Relaxed surfaces of ZrIn3 (I4/mmm)

Miller indices refer to the conventional cell with roughly a = 4.3 Å, c = 9.9 Å. A slab's termination, or an adsorbate's site, needn't be the most stable one. Unless it was free, the lattice is the bulk crystal's, which may come from another functional.

A (112) slab with NH3 added as an adsorbate (H3In24NZr8), relaxed in RPBE with the first 16 atoms held:
36
Lattice="5.8817 6.1278 0 -5.8817 6.1278 0 0 0 22.8461" pbc="T T F"
In -4.124 6.128 5.939
In 1.758 6.128 5.939
In -1.337 1.596 6.176
In -1.337 4.532 6.176
In -1.337 7.724 6.176
In -1.337 10.66 6.176
Zr 1.522 3.064 6.505
Zr 1.522 9.192 6.505
Zr -5.847 6.128 8.639
Zr 0.035 6.128 8.639
In -2.988 4.61 8.837
In 2.894 4.61 8.837
In -2.988 7.646 8.837
In 2.894 7.646 8.837
In -0.177 3.064 8.994
In -0.177 9.192 8.994
In -1.455 6.133 11.39
In 4.459 6.133 11.352
In 1.403 1.548 11.525
In 1.384 4.591 11.492
In 1.383 7.675 11.492
In 1.402 10.72 11.524
Zr -1.632 3.07 11.659
Zr -1.631 9.196 11.659
Zr 2.747 6.135 13.843
Zr -3.126 6.136 14.01
In -0.25 4.667 14.147
In -0.251 7.604 14.149
In -0.308 1.484 14.151
In -0.308 10.788 14.153
In 2.529 3.103 14.366
In 2.527 9.169 14.362
N -3.216 6.131 16.463
H -4.196 6.129 16.757
H -2.771 5.304 16.865
H -2.774 6.957 16.87
